Relaxed structures: Fm-3m RbBr(110) on R-3m RbLaSe2(10-14)

4 cells of RbBr(110) on 3 of RbLaSe2(10-14), with [1-10] along [20-2-1]; the film is strained by −2.8% and −3.0% in the plane and +2.4% along its normal. The learned potential PET-MAD placed the film on the substrate, for up to three pairs of terminations. DFT then relaxed up to 6 Å on each side of the interface, with the rest of the substrate held and the rest of the film rigid, and the same atoms of each slab alone.

The interface (32 Br, 18 La, 50 Rb and 36 Se atoms), relaxed in r2SCAN+rVV10:
136
Lattice="0 9.4079 0 -13.3284 0 0 0 0 50.4" pbc="T T F"
Se -8.885 1.649 6.732
Se -4.442 1.649 6.732
Se 0 1.649 6.732
Rb -11.104 8.343 6.811
Rb -6.662 8.343 6.811
Rb -2.219 8.343 6.811
La -11.109 3.541 7.112
La -6.666 3.541 7.112
La -2.223 3.541 7.112
Se -8.89 5.635 7.119
Se -4.447 5.635 7.119
Se -0.004 5.635 7.119
Se -11.109 3.689 10.016
Se -6.666 3.689 10.016
Se -2.224 3.689 10.016
Rb -8.887 1.017 10.117
Rb -4.444 1.017 10.117
Rb -0.001 1.017 10.117
La -8.889 5.773 10.108
La -4.446 5.773 10.108
La -0.003 5.773 10.108
Se -11.114 7.802 10.305
Se -6.671 7.802 10.305
Se -2.228 7.802 10.305
Se -8.886 5.765 13.148
Se -4.443 5.765 13.148
Se 0 5.765 13.148
Rb -11.107 3.114 13.342
Rb -6.664 3.114 13.342
Rb -2.221 3.114 13.342
La -11.107 7.818 13.342
La -6.664 7.818 13.342
La -2.221 7.818 13.342
Se -8.886 0.463 13.537
Se -4.443 0.463 13.537
Se 0 0.463 13.537
Se -11.107 7.863 16.373
Se -6.664 7.863 16.373
Se -2.221 7.863 16.373
La -8.886 0.508 16.567
La -4.443 0.508 16.567
La 0 0.508 16.567
Rb -8.886 5.212 16.567
Rb -4.443 5.212 16.567
Rb 0 5.212 16.567
Se -11.107 2.561 16.762
Se -6.664 2.561 16.762
Se -2.221 2.561 16.762
Se -8.869 0.526 19.633
Se -4.457 0.527 19.634
Se 0.001 0.527 19.56
Se 0.001 4.637 19.74
Rb -11.056 7.298 19.736
Rb -2.267 7.298 19.739
La -11.072 2.554 19.768
La -2.254 2.554 19.77
La -6.663 2.576 19.888
Rb -6.662 7.289 19.951
Se -8.88 4.624 20.066
Se -4.445 4.623 20.068
La -13.324 4.827 22.571
Rb -13.326 0.014 22.811
Se -11.239 2.673 22.772
Se -2.084 2.675 22.777
Se -6.664 2.653 22.97
La -9.002 4.722 23.078
La -4.326 4.721 23.082
Se -11.186 6.724 23.12
Se -2.137 6.72 23.131
Rb -9.011 0.007 23.216
Rb -4.312 0.006 23.215
Se -6.663 6.58 23.473
Rb -0.029 3.342 26.136
Br -9.893 4.047 26.106
Br -3.466 4.043 26.112
Rb -0.002 7.918 26.126
Rb -6.68 3.606 26.391
Rb -6.667 8.254 26.429
Br -10.011 8.71 26.416
Br -3.323 8.713 26.416
Br -0.007 5.793 28.645
Br -0.011 1.208 28.666
Rb -10.017 1.556 28.742
Rb -10.008 6.209 28.708
Rb -3.332 6.212 28.707
Br -6.676 1.339 28.821
Rb -3.335 1.547 28.752
Br -6.67 6.001 28.845
Br -10.004 3.747 31.261
Rb -6.672 3.747 31.261
Br -3.34 3.747 31.261
Rb -0.008 3.747 31.261
Br -10.004 8.451 31.261
Rb -6.672 8.451 31.261
Br -3.34 8.451 31.261
Rb -0.008 8.451 31.261
Rb -10.004 1.395 33.744
Br -6.672 1.395 33.744
Rb -3.34 1.395 33.744
Br -0.008 1.395 33.744
Rb -10.004 6.099 33.744
Br -6.672 6.099 33.744
Rb -3.34 6.099 33.744
Br -0.008 6.099 33.744
Br -10.004 3.747 36.228
Rb -6.672 3.747 36.228
Br -3.34 3.747 36.228
Rb -0.008 3.747 36.228
Br -10.004 8.451 36.228
Rb -6.672 8.451 36.228
Br -3.34 8.451 36.228
Rb -0.008 8.451 36.228
Rb -10.004 1.395 38.711
Br -6.672 1.395 38.711
Rb -3.34 1.395 38.711
Br -0.008 1.395 38.711
Rb -10.004 6.099 38.711
Br -6.672 6.099 38.711
Rb -3.34 6.099 38.711
Br -0.008 6.099 38.711
Br -9.996 3.75 41.229
Rb -6.665 3.749 41.225
Br -3.331 3.75 41.229
Rb -0.001 3.749 41.225
Br -9.996 8.454 41.229
Rb -6.665 8.453 41.225
Br -3.331 8.454 41.229
Rb -0.001 8.453 41.225
Rb -10.007 1.395 43.623
Br -6.673 1.4 43.64
Rb -3.343 1.395 43.623
Br -0.009 1.4 43.64
Rb -10.007 6.099 43.623
Br -6.673 6.104 43.64
Rb -3.343 6.099 43.623
Br -0.009 6.104 43.64

The strained slab of Fm-3m RbBr(110) alone (32 Br and 32 Rb atoms), relaxed in r2SCAN+rVV10:
64
Lattice="0 9.4079 0 -13.3284 0 0 0 0 30.72" pbc="T T F"
Rb -13.167 3.746 6.735
Br -9.83 3.716 6.698
Br -3.165 3.741 6.701
Rb -6.498 3.755 6.737
Br -10.182 8.423 6.7
Br -3.511 8.441 6.695
Rb -0.182 8.449 6.729
Rb -6.843 8.455 6.735
Rb -9.998 1.366 9.116
Br -6.669 1.397 9.131
Rb -3.336 1.38 9.113
Br -0.003 1.393 9.133
Rb -10 6.067 9.108
Br -6.671 6.105 9.136
Rb -3.335 6.096 9.119
Br -0.003 6.099 9.132
Br -10.003 3.736 11.645
Rb -6.671 3.736 11.645
Br -3.339 3.736 11.645
Rb -0.006 3.736 11.645
Br -10.003 8.44 11.645
Rb -6.671 8.44 11.645
Br -3.339 8.44 11.645
Rb -0.006 8.44 11.645
Rb -10.003 1.383 14.129
Br -6.671 1.383 14.129
Rb -3.339 1.383 14.129
Br -0.006 1.383 14.129
Rb -10.003 6.088 14.129
Br -6.671 6.088 14.129
Rb -3.339 6.088 14.129
Br -0.006 6.088 14.129
Br -10.003 3.736 16.612
Rb -6.671 3.736 16.612
Br -3.339 3.736 16.612
Rb -0.006 3.736 16.612
Br -10.003 8.44 16.612
Rb -6.671 8.44 16.612
Br -3.339 8.44 16.612
Rb -0.006 8.44 16.612
Rb -10.003 1.383 19.096
Br -6.671 1.383 19.096
Rb -3.339 1.383 19.096
Br -0.006 1.383 19.096
Rb -10.003 6.088 19.096
Br -6.671 6.088 19.096
Rb -3.339 6.088 19.096
Br -0.006 6.088 19.096
Br -9.994 3.738 21.613
Rb -6.664 3.737 21.61
Br -3.33 3.738 21.613
Rb 0 3.737 21.61
Br -9.994 8.442 21.613
Rb -6.664 8.441 21.61
Br -3.33 8.442 21.613
Rb 0 8.441 21.61
Rb -10.005 1.383 24.007
Br -6.672 1.388 24.025
Rb -3.341 1.383 24.007
Br -0.008 1.388 24.025
Rb -10.005 6.087 24.007
Br -6.672 6.092 24.025
Rb -3.341 6.087 24.007
Br -0.008 6.092 24.025
